Relaxed structures from a DFT study of randomly placed Ru atoms on Rh sites in RhAl (Pm-3m); 11.8 per 100 lattice sites, or 24% of the Rh sites

They can include metastable forms, forms that only their symmetry keeps from distorting, and reference structures, such as a clean host or a free molecule. Many lattices were held, and may come from another functional. Learned potentials proposed many of the starting structures, and made any amorphous part.

A periodic cell (106 Al, 81 Rh and 25 Ru atoms), relaxed in PBEsol with the lattice free:
212
Lattice="0.0033 -11.8994 5.9457 2.9626 -5.9422 -11.8748 14.8486 2.9726 2.9767" pbc="T T T"
Al 4.43 -7.448 -10.377
Ru 2.963 -8.919 -8.902
Rh 5.942 -8.918 -8.9
Rh 2.987 -5.943 -8.933
Rh 5.954 -5.941 -8.934
Rh 8.906 -5.945 -8.886
Rh 11.873 -5.944 -8.896
Al 4.437 -13.374 -7.401
Al 4.432 -10.396 -7.394
Al 7.416 -10.405 -7.397
Al 10.397 -10.419 -7.401
Al 13.391 -7.454 -7.4
Al 4.449 -7.429 -7.393
Al 7.394 -7.432 -7.383
Al 10.401 -7.429 -7.402
Al 4.451 -4.457 -7.404
Al 16.332 -4.461 -7.395
Al 7.406 -4.437 -7.388
Al 10.386 -4.438 -7.408
Al 13.383 -4.444 -7.408
Rh 2.979 -14.898 -5.956
Ru 2.968 -5.935 -5.955
Rh 11.884 -2.961 -5.953
Ru 14.852 -2.955 -5.958
Rh 5.934 -14.881 -5.944
Ru 2.956 -11.909 -5.928
Rh 5.933 -11.927 -5.925
Rh 8.889 -11.878 -5.923
Ru 11.865 -11.891 -5.931
Ru 5.941 -8.95 -5.92
Rh 2.956 -8.923 -5.921
Rh 8.925 -8.912 -5.913
Rh 11.864 -8.904 -5.909
Ru 14.845 -8.904 -5.896
Rh 8.936 -5.952 -5.929
Ru 5.957 -5.94 -5.945
Rh 11.886 -5.937 -5.933
Rh 14.837 -5.932 -5.932
Ru 8.92 -2.961 -5.93
Rh 2.94 -2.941 -5.94
Ru 5.913 -2.939 -5.949
Al 7.436 -16.347 -4.455
Al 4.422 -13.393 -4.451
Al 10.38 -13.367 -4.452
Al 13.379 -13.349 -4.46
Al 4.439 -10.412 -4.473
Al 13.39 -10.437 -4.458
Al 4.45 -7.406 -4.484
Al 7.393 -7.427 -4.475
Al 1.51 -4.482 -4.451
Al 4.443 -4.468 -4.472
Al 7.4 -4.441 -4.492
Al 10.381 -4.438 -4.469
Al 10.372 -1.497 -4.463
Al 13.386 -1.505 -4.453
Al 4.437 -16.354 -4.444
Al 7.441 -13.385 -4.447
Al 7.413 -10.413 -4.446
Al 10.39 -10.435 -4.438
Al 16.302 -10.414 -4.438
Al 10.394 -7.426 -4.445
Al 13.392 -7.428 -4.436
Al 16.32 -7.429 -4.429
Al 13.405 -4.431 -4.44
Al 16.316 -4.435 -4.427
Al 16.332 -1.502 -4.443
Ru 2.965 -14.87 -2.965
Rh 5.943 -14.871 -2.991
Rh 8.912 -14.883 -2.96
Rh 11.89 -14.879 -2.973
Rh 14.854 -14.889 -2.985
Rh 5.915 -11.902 -2.963
Rh 2.966 -8.933 -2.953
Rh 8.9 -8.898 -2.959
Rh 11.866 -8.921 -2.954
Rh 5.965 -5.95 -2.953
Rh 8.904 -5.937 -2.962
Rh 11.855 -5.941 -2.978
Ru 2.968 -2.959 -2.966
Rh 5.946 -2.989 -2.966
Rh 11.846 -2.972 -2.996
Rh 2.955 -11.88 -2.947
Ru 8.889 -11.889 -2.947
Rh 11.871 -11.906 -2.939
Ru 14.85 -11.91 -2.935
Rh 5.929 -8.924 -2.948
Rh 14.826 -8.931 -2.923
Ru 2.984 -5.964 -2.945
Ru 14.833 -5.948 -2.941
Rh 8.9 -2.975 -2.947
Ru 14.823 -2.935 -2.945
Al 4.444 -13.403 -1.483
Al 7.424 -13.396 -1.466
Al 10.369 -13.384 -1.478
Al 13.389 -13.384 -1.478
Al 16.33 -13.38 -1.466
Al 1.485 -10.397 -1.475
Al 4.447 -10.406 -1.485
Al 7.42 -10.418 -1.489
Al 10.375 -10.423 -1.489
Al 13.375 -10.429 -1.486
Al 16.338 -10.428 -1.48
Al 1.504 -7.411 -1.49
Al 4.446 -7.414 -1.493
Al 7.419 -7.427 -1.484
Al 10.39 -7.43 -1.489
Al 13.375 -7.419 -1.492
Al 16.325 -7.43 -1.493
Al 1.51 -4.464 -1.504
Al 4.442 -4.452 -1.494
Al 7.404 -4.448 -1.469
Al 10.398 -4.449 -1.477
Al 13.377 -4.439 -1.495
Al 16.335 -4.422 -1.5
Al 1.494 -1.514 -1.498
Al 4.459 -1.508 -1.49
Al 7.389 -1.5 -1.474
Al 10.405 -1.501 -1.459
Al 13.348 -1.505 -1.47
Rh 2.959 -11.874 0.014
Rh 5.922 -11.867 -0.006
Rh 8.902 -11.871 0.031
Rh 11.874 -11.893 0.014
Rh 14.836 -11.873 0.037
Rh 2.98 -8.913 0.022
Rh 5.939 -8.913 0
Rh 8.902 -8.913 0.016
Rh 11.873 -8.932 -0.001
Rh 14.837 -8.913 0.034
Rh 5.94 -5.961 -0.003
Rh 11.881 -5.978 -0.01
Rh 2.972 -5.946 0.042
Rh 8.914 -5.949 0.005
Rh 14.85 -5.945 0.036
Rh 2.953 -2.979 0.026
Ru 5.926 -2.985 0.017
Rh 8.893 -2.983 0.014
Ru 11.874 -3.008 -0.025
Rh 14.851 -2.976 0.034
Rh 2.957 -0.008 0
Rh 5.929 -0.011 0.02
Rh 8.889 -0.015 0.015
Ru 11.869 0 -0.009
Rh 14.842 -0.006 0.008
Al 1.496 -13.4 1.51
Al 4.462 -13.401 1.502
Al 7.403 -13.399 1.483
Al 1.49 -10.403 1.494
Al 4.474 -10.414 1.51
Al 7.41 -10.421 1.51
Al 10.389 -10.416 1.497
Al 13.362 -10.414 1.501
Al 16.34 -10.419 1.494
Al 1.486 -7.422 1.5
Al 4.477 -7.414 1.512
Al 7.417 -7.414 1.509
Al 10.399 -7.434 1.487
Al 13.368 -7.432 1.492
Al 1.468 -4.45 1.514
Al 4.474 -4.456 1.508
Al 7.401 -4.455 1.502
Al 10.422 -4.436 1.49
Al 13.344 -4.434 1.49
Al 4.462 -1.505 1.49
Al 7.407 -1.505 1.494
Al 10.43 -1.512 1.481
Al 13.324 -1.511 1.477
Al 10.409 1.469 1.47
Al 13.347 1.458 1.468
Rh 11.891 -5.972 2.948
Rh 14.848 2.95 2.941
Rh 2.964 -11.876 2.979
Ru 5.943 -11.902 2.977
Rh 8.914 -11.906 2.994
Rh 11.869 -11.903 2.952
Rh 14.834 -11.866 2.996
Rh 2.978 -8.915 2.975
Rh 5.954 -8.916 2.964
Rh 8.927 -8.924 2.98
Rh 11.879 -8.929 2.969
Rh 14.845 -8.915 2.995
Rh 0.018 -5.965 2.976
Rh 2.968 -5.952 2.987
Ru 5.945 -5.937 2.983
Rh 8.933 -5.941 2.955
Rh 14.859 -5.939 2.98
Rh 5.943 -2.956 3.013
Rh 8.903 -2.97 2.985
Ru 11.882 -2.981 2.983
Rh 14.867 -2.974 2.984
Rh 11.876 0.005 2.982
Rh 14.839 -0.017 2.96
Al 1.491 -10.417 4.456
Al 4.485 -10.416 4.463
Al 7.406 -10.419 4.47
Al 10.402 -10.435 4.477
Al 13.348 -10.435 4.477
Al 4.485 -7.432 4.468
Al 7.422 -7.417 4.474
Al 10.401 -7.409 4.486
Al 13.357 -7.423 4.472
Al 10.428 -4.459 4.494
Al 13.335 -4.442 4.482
Al 13.351 -1.503 4.486
Ru 5.949 -8.928 5.942
Rh 8.924 -8.94 5.943
Rh 11.887 -8.936 5.93
Rh 14.85 -8.926 5.944
Ru 11.911 -5.968 5.929
Rh 14.88 -5.959 5.937
Al 7.416 -10.408 7.425
Al 13.343 -7.423 7.425

A periodic cell (106 Al, 81 Rh and 25 Ru atoms), relaxed in PBEsol with the lattice free:
212
Lattice="-2.9679 11.8795 5.9425 2.9659 -5.9369 11.8781 14.8673 2.9788 -0.0041" pbc="T T T"
Al 1.458 1.497 1.483
Al 4.456 1.496 1.474
Al 7.446 1.487 1.473
Al 10.414 1.473 1.451
Al 7.437 4.468 1.488
Al 10.426 4.482 1.488
Al 13.396 4.485 1.496
Rh 2.979 0.002 2.934
Rh 11.89 2.949 2.946
Rh 2.998 2.954 2.935
Rh 5.957 2.966 2.945
Rh 5.946 0.004 2.964
Ru 0.02 2.97 2.977
Rh 8.926 2.971 2.962
Rh 14.872 2.953 2.975
Rh 5.963 5.945 2.968
Rh 8.901 5.941 2.966
Ru 11.874 5.928 2.959
Rh 0.011 5.961 2.986
Ru 2.987 5.95 2.955
Al 10.435 4.461 4.45
Al 13.372 4.477 4.44
Al 10.423 7.437 4.442
Al 13.37 7.42 4.421
Al 1.503 -1.481 4.474
Al 4.43 -1.478 4.474
Al 1.493 1.502 4.463
Al 4.448 1.503 4.486
Al 7.429 1.5 4.469
Al 10.427 1.504 4.467
Al 13.368 1.508 4.463
Al 7.423 4.444 4.465
Al 1.511 4.46 4.456
Al 4.438 4.458 4.478
Al -1.497 7.401 4.456
Al 1.511 7.402 4.463
Al 4.447 7.414 4.476
Al 7.432 7.446 4.481
Al 7.438 10.392 4.511
Al 10.399 10.379 4.477
Ru 2.969 0.002 5.906
Rh 5.967 -0.021 5.93
Rh 8.935 -0.008 5.928
Rh 11.897 -0.015 5.941
Rh 14.846 -0.003 5.935
Rh -0.017 2.979 5.939
Ru 2.957 2.982 5.928
Ru 5.968 2.965 5.931
Rh 8.938 2.97 5.931
Ru 11.896 2.977 5.942
Rh 14.859 2.978 5.929
Rh 5.958 5.936 5.94
Rh 8.923 5.922 5.915
Rh 11.889 5.956 5.939
Rh -0.002 8.91 5.936
Ru 5.924 8.895 5.947
Ru 8.945 8.886 5.944
Rh 0.006 11.897 5.926
Rh 2.953 11.905 5.935
Ru 5.929 11.912 5.945
Ru 8.947 11.904 5.936
Rh 11.922 11.874 5.947
Rh -0.017 5.94 5.956
Ru 2.964 5.971 5.966
Rh 2.947 8.949 5.952
Rh 11.918 8.905 5.973
Al 1.534 -1.471 7.414
Al 4.399 -1.472 7.416
Al 7.443 -1.466 7.437
Al 1.511 1.494 7.412
Al 4.429 1.494 7.392
Al 7.431 1.493 7.416
Al 10.412 1.497 7.423
Al 13.376 1.513 7.411
Al 1.502 4.443 7.415
Al 4.442 4.444 7.388
Al 7.428 4.453 7.415
Al 10.415 4.476 7.434
Al 13.375 4.483 7.432
Al 1.497 7.416 7.417
Al 4.453 7.43 7.405
Al 7.439 7.435 7.408
Al 10.395 7.412 7.44
Al -1.495 10.409 7.413
Al 1.483 10.409 7.417
Al 4.487 10.409 7.404
Al 7.439 10.398 7.372
Al 10.39 10.395 7.4
Al 13.383 10.396 7.426
Al 10.413 13.373 7.401
Al 10.413 -1.481 7.452
Al 13.382 7.402 7.45
Ru 2.966 -2.983 8.916
Rh 5.951 -2.968 8.9
Rh 8.91 -2.985 8.91
Ru 2.975 0.032 8.922
Rh 5.94 0.006 8.894
Ru 8.923 0.01 8.904
Rh 11.913 0.021 8.909
Rh 14.856 0.007 8.887
Ru 0.025 2.973 8.909
Rh 2.99 2.998 8.919
Rh 5.942 2.977 8.9
Rh 8.917 2.972 8.907
Rh 11.89 2.965 8.921
Rh 14.863 2.97 8.878
Rh 5.91 5.946 8.914
Ru 8.878 5.941 8.904
Ru 11.887 5.95 8.919
Rh 0.007 5.954 8.917
Rh 2.972 5.963 8.943
Rh 0.003 8.914 8.876
Rh 2.972 8.935 8.916
Rh 5.939 8.92 8.927
Rh 8.915 8.934 8.926
Rh 11.897 8.942 8.924
Rh 5.956 11.893 8.932
Rh 8.927 11.883 8.922
Rh 11.895 11.888 8.915
Al 4.42 -4.442 10.385
Al 1.5 -1.463 10.377
Al 4.423 -1.471 10.364
Al 7.435 -1.459 10.367
Al 10.409 -1.468 10.369
Al 13.377 -1.478 10.377
Al 16.374 -1.464 10.384
Al 1.49 1.488 10.398
Al 4.444 1.502 10.406
Al 7.421 1.49 10.383
Al 10.396 1.487 10.377
Al 13.4 1.515 10.392
Al 1.49 4.426 10.4
Al 4.453 4.434 10.422
Al 7.422 4.455 10.384
Al 10.398 4.485 10.365
Al 13.395 4.474 10.376
Al 1.478 7.44 10.404
Al 4.456 7.433 10.398
Al 7.44 7.414 10.375
Al 10.399 7.402 10.367
Al 13.382 7.398 10.369
Al 4.468 10.404 10.397
Al 7.44 10.398 10.393
Al 10.41 10.399 10.395
Al 13.394 10.41 10.398
Rh 14.862 0.003 11.844
Ru 0 8.88 11.849
Ru 2.965 -5.934 11.877
Rh 5.946 -2.957 11.854
Rh 8.909 -2.951 11.873
Rh 2.972 -2.947 11.884
Rh 11.885 -2.922 11.89
Rh 14.857 -2.932 11.867
Rh 2.981 -0.005 11.904
Rh 5.945 -0.019 11.855
Rh 8.922 0.005 11.885
Rh 11.892 0.023 11.877
Ru 2.955 2.971 11.905
Ru 5.968 2.975 11.877
Rh 8.934 2.973 11.875
Rh 11.873 2.978 11.868
Ru 14.865 2.978 11.855
Rh -0.007 5.911 11.872
Rh 8.91 5.943 11.893
Rh 11.88 5.945 11.903
Rh 2.964 5.964 11.893
Rh 5.945 5.967 11.889
Rh 14.846 5.954 11.896
Rh 2.998 8.918 11.885
Rh 5.959 8.909 11.881
Rh 8.923 8.908 11.872
Rh 11.895 8.908 11.876
Al 4.456 4.43 13.347
Al 4.452 -1.476 13.391
Al 7.416 -1.463 13.373
Al 1.471 1.468 13.366
Al 4.47 1.499 13.362
Al 7.406 1.49 13.362
Al 10.402 1.495 13.364
Al 13.412 1.513 13.371
Al 16.328 1.501 13.388
Al 1.49 4.435 13.362
Al 7.419 4.441 13.354
Al 13.397 4.433 13.361
Al 10.401 4.453 13.366
Al 1.455 7.449 13.362
Al 4.459 7.43 13.368
Al 7.451 7.434 13.383
Al 10.399 7.431 13.38
Al 13.379 7.419 13.365
Al 10.406 10.386 13.376
Al 13.406 10.421 13.357
Rh 8.908 2.97 14.839
Rh 11.863 2.976 14.834
Rh 0 5.914 14.833
Rh 2.971 5.947 14.842
Rh 8.915 5.921 14.837
Rh 11.894 5.939 14.839
Rh 11.911 8.914 14.84
Rh 2.965 2.98 14.884
Rh 5.944 3.001 14.874
Ru 14.854 3.004 14.869
Rh 5.94 5.942 14.851
Rh 14.859 5.96 14.863
Ru 8.931 8.91 14.854
Al 1.467 4.468 16.345
Al 4.447 4.466 16.335
Al 4.452 7.438 16.326
Al 7.458 7.435 16.337
Al 10.404 7.419 16.349
Al 7.453 4.461 16.364
Al 13.379 7.431 16.355

A periodic cell (106 Al, 81 Rh and 25 Ru atoms), relaxed in PBEsol with the lattice free:
212
Lattice="-0.0033 -5.9405 11.8914 -8.9125 8.9116 5.9487 -11.8841 -8.9144 -2.9713" pbc="T T T"
Al -13.37 -7.404 -1.51
Al -10.43 -7.405 -1.488
Rh -11.881 -8.924 -0.007
Rh -14.873 -5.952 0.02
Rh -8.899 -5.96 -0.017
Ru -11.89 -5.948 0
Rh -8.918 -2.999 -0.008
Rh -5.943 -2.998 0.003
Al -4.443 1.473 1.447
Al -13.346 -7.425 1.521
Al -10.427 -7.404 1.515
Al -16.353 -4.478 1.499
Al -13.346 -4.491 1.49
Al -10.411 -4.496 1.494
Al -7.436 -4.47 1.494
Al -4.436 -4.462 1.473
Al -13.377 -1.472 1.499
Al -10.388 -1.474 1.476
Al -7.427 -1.458 1.461
Al -4.448 -1.45 1.457
Al -1.499 -1.465 1.475
Rh -11.879 -2.949 2.948
Ru -11.857 -8.933 2.983
Rh -8.89 -8.937 2.975
Rh -14.858 -5.923 2.985
Ru -11.891 -5.922 3.001
Ru -8.888 -5.943 2.975
Rh -5.921 -5.94 2.968
Rh -17.839 -2.951 2.972
Rh -14.857 -2.984 2.972
Rh -8.899 -2.957 2.959
Rh -5.928 -2.964 2.959
Rh -2.973 -2.957 2.979
Rh -20.77 -0.018 2.995
Rh -17.832 0.006 2.98
Ru -14.851 -0.005 2.992
Rh -11.872 -0.009 2.968
Rh -8.914 -0.018 2.998
Rh -5.936 -0.002 2.978
Rh -2.966 0.009 2.982
Ru -8.887 2.958 2.971
Rh -5.918 2.964 2.956
Al -13.371 -10.375 4.436
Al -13.354 -7.436 4.429
Al -10.411 -7.418 4.43
Al -7.436 -7.421 4.445
Al -16.354 -4.469 4.449
Al -10.404 -4.468 4.445
Al -7.436 -4.465 4.44
Al -10.409 4.41 4.449
Al -10.416 -10.39 4.45
Al -13.345 -4.462 4.457
Al -4.456 -4.454 4.454
Al -19.318 -1.486 4.462
Al -16.335 -1.477 4.452
Al -13.362 -1.486 4.462
Al -10.41 -1.499 4.467
Al -7.415 -1.473 4.468
Al -4.456 -1.452 4.488
Al -1.487 -1.456 4.482
Al -16.327 1.473 4.454
Al -13.352 1.493 4.455
Al -10.41 1.517 4.451
Al -7.418 1.493 4.475
Al -4.47 1.473 4.505
Al -13.342 4.43 4.464
Al -7.43 4.422 4.456
Rh -11.894 -11.862 5.918
Rh -14.853 -5.948 5.935
Rh -5.948 -5.948 5.918
Rh -14.876 -2.975 5.939
Ru -11.888 -2.984 5.937
Rh -8.9 -2.983 5.925
Rh -5.943 -2.998 5.932
Rh -2.972 -2.998 5.939
Rh -17.832 -0.002 5.949
Rh -11.882 -0.008 5.942
Rh -8.94 -0.009 5.947
Rh -8.919 2.966 5.946
Rh -11.875 5.937 5.943
Rh -8.915 5.935 5.945
Rh -14.849 -8.905 5.971
Rh -11.885 -8.909 5.977
Rh -8.916 -8.915 5.956
Rh -11.883 -5.962 5.976
Rh -8.913 -5.957 5.952
Rh -17.835 -2.97 5.954
Rh -14.863 -0.002 5.968
Ru -5.978 -0.017 5.964
Ru -2.968 -0.002 5.955
Rh -14.868 2.959 5.96
Ru -11.895 2.964 5.965
Ru -5.947 2.995 5.953
Al -10.414 -10.41 7.44
Al -10.403 -7.428 7.442
Al -4.468 -7.414 7.45
Al -16.331 -4.47 7.443
Al -13.369 -4.458 7.429
Al -7.427 -4.461 7.448
Al -4.469 -4.466 7.441
Al -1.467 -4.48 7.429
Al -10.4 -4.441 7.431
Al -19.333 -1.477 7.443
Al -16.345 -1.488 7.431
Al -13.34 -1.49 7.429
Al -10.409 -1.503 7.442
Al -7.428 -1.485 7.436
Al -4.459 -1.459 7.411
Al -16.352 1.492 7.45
Al -13.341 1.48 7.437
Al -10.409 1.495 7.444
Al -7.422 1.494 7.427
Al -4.468 1.474 7.401
Al -10.405 4.431 7.43
Al -7.436 4.43 7.432
Al -13.376 -10.417 7.454
Al -16.327 -7.416 7.459
Al -13.38 -7.413 7.454
Al -7.418 -7.418 7.45
Ru -11.869 -11.877 8.891
Rh -8.904 -11.888 8.907
Rh -14.855 -8.904 8.937
Rh -11.88 -8.893 8.933
Rh -8.913 -8.927 8.923
Rh -5.945 -8.922 8.933
Rh -8.935 -5.962 8.901
Rh -17.825 -5.94 8.934
Ru -14.852 -5.931 8.919
Rh -11.879 -5.941 8.934
Ru -5.946 -5.938 8.897
Rh -2.971 -5.932 8.902
Rh -17.838 -2.982 8.916
Rh -14.864 -2.951 8.902
Rh -11.898 -2.99 8.93
Ru -8.905 -2.977 8.905
Rh -5.922 -2.953 8.914
Rh -2.972 -2.959 8.885
Rh -14.859 -0.001 8.918
Ru -11.884 -0.003 8.934
Rh -8.902 -0.002 8.914
Rh -11.897 2.987 8.943
Ru -8.909 2.97 8.899
Rh -5.92 2.973 8.939
Rh -8.922 5.956 8.906
Rh -5.932 0.01 8.963
Al -13.367 -10.444 10.398
Al -10.431 -10.429 10.41
Al -7.43 -10.409 10.409
Al -16.328 -7.413 10.405
Al -13.385 -7.413 10.408
Al -10.393 -7.416 10.422
Al -7.422 -7.389 10.421
Al -4.468 -7.382 10.423
Al -19.348 -4.485 10.405
Al -16.322 -4.456 10.407
Al -13.393 -4.451 10.41
Al -10.378 -4.453 10.405
Al -7.431 -4.477 10.404
Al -4.459 -4.474 10.424
Al -1.492 -4.448 10.422
Al -16.334 -1.495 10.414
Al -13.364 -1.482 10.411
Al -10.396 -1.491 10.385
Al -7.444 -1.494 10.392
Al -4.445 -1.49 10.418
Al -13.355 1.471 10.402
Al -10.384 1.492 10.398
Al -7.456 1.506 10.412
Al -10.377 4.429 10.402
Al -7.46 4.425 10.404
Rh -14.858 -8.925 11.904
Rh -11.897 -8.895 11.889
Rh -17.815 -5.936 11.904
Rh -14.859 -5.95 11.903
Rh -11.905 -5.934 11.894
Ru -8.95 -5.946 11.895
Ru -5.955 -5.937 11.904
Ru -2.947 -5.949 11.891
Rh -17.843 -2.975 11.88
Ru -14.862 -2.959 11.888
Rh -11.885 -2.973 11.876
Rh -8.918 -2.958 11.879
Ru -2.992 -2.95 11.879
Rh -5.964 -2.944 11.887
Rh -14.859 0.015 11.899
Rh -11.876 0.004 11.919
Rh -8.918 -0.02 11.906
Rh -5.958 0.008 11.911
Rh -11.907 2.965 11.894
Ru -8.923 2.959 11.894
Rh -8.916 5.934 11.88
Al -16.33 -7.415 13.398
Al -19.341 -4.452 13.378
Al -16.317 -4.454 13.384
Al -7.444 -4.469 13.364
Al -13.382 -4.443 13.394
Al -10.388 -4.441 13.391
Al -16.332 -1.497 13.373
Al -13.369 -1.501 13.385
Al -10.397 -1.515 13.406
Al -7.444 -1.503 13.396
Al -4.447 -1.503 13.369
Al -10.377 1.507 13.392
Al -7.46 1.51 13.39
Ru -11.904 -2.972 14.845
Rh -14.875 -2.958 14.882
Rh -11.889 0.02 14.868
Rh -8.915 -0.004 14.884
Rh -5.935 0.01 14.864
Ru -8.912 2.978 14.894
Al -7.443 1.499 16.344
Al -10.402 1.512 16.355
